Relaxed surfaces of Ag2CdSnSeS3 (Cm)

Miller indices refer to the conventional cell with roughly a = 8.4 Å, b = 8.3 Å, c = 7.3 Å, beta = 124.6°. A slab's termination, or an adsorbate's site, needn't be the most stable one. Unless it was free, the lattice is the bulk crystal's, which may come from another functional.

A (111) slab (12 Ag, 6 Cd, 18 S, 6 Se and 6 Sn atoms), relaxed in r2SCAN+rVV10 with the first 16 atoms held:
48
Lattice="5.7653 0 0 2.7781 10.5046 0 0 0 33.5256" pbc="T T F"
S 2.799 9.526 13.786
Sn 4.204 7.592 14.14
S 2.869 5.607 14.542
Ag 4.396 3.633 14.935
Se 2.766 1.555 15.352
Cd 7.055 9.933 15.803
S 5.583 7.869 16.116
Ag 7.003 5.805 16.447
S 5.699 3.753 17.079
Sn 1.34 1.819 17.433
S 2.783 10.339 17.835
Ag 4.309 8.364 18.228
Se 2.679 6.287 18.645
Cd 4.19 4.16 19.096
S 2.719 2.096 19.409
Ag 4.138 0.032 19.74
S 5.719 10.429 7.33
S 5.911 6.435 7.607
Sn 6.676 8.548 8.265
Se 5.479 2.474 8.632
Ag 6.871 4.632 8.999
Cd 1.362 0.529 9.206
S 2.876 8.73 9.613
Ag 4.635 6.757 9.742
S 3.016 4.887 10.507
Sn 4.273 2.831 10.819
S 2.883 0.899 11.281
Ag 7.326 9.55 11.596
Se 5.701 7.393 12.085
Cd 1.415 5.221 12.483
S 5.666 3.181 12.783
Ag 1.26 1.113 13.208
S 5.635 8.477 20.359
Sn 7.023 6.524 20.727
S 5.606 4.607 21.18
Ag 1.449 2.693 21.517
Se 5.619 0.552 21.917
Cd 4.105 8.901 22.371
S 2.764 6.745 22.622
Ag 4.484 4.877 23.502
S 2.814 2.802 23.628
Sn 4.093 0.752 23.953
Ag 6.88 6.436 24.327
S 5.796 9.091 24.318
Cd 6.585 3.241 25.156
Ag 4.013 10.176 25.403
Se 5.36 5.325 25.909
S 5.294 1.162 26.017
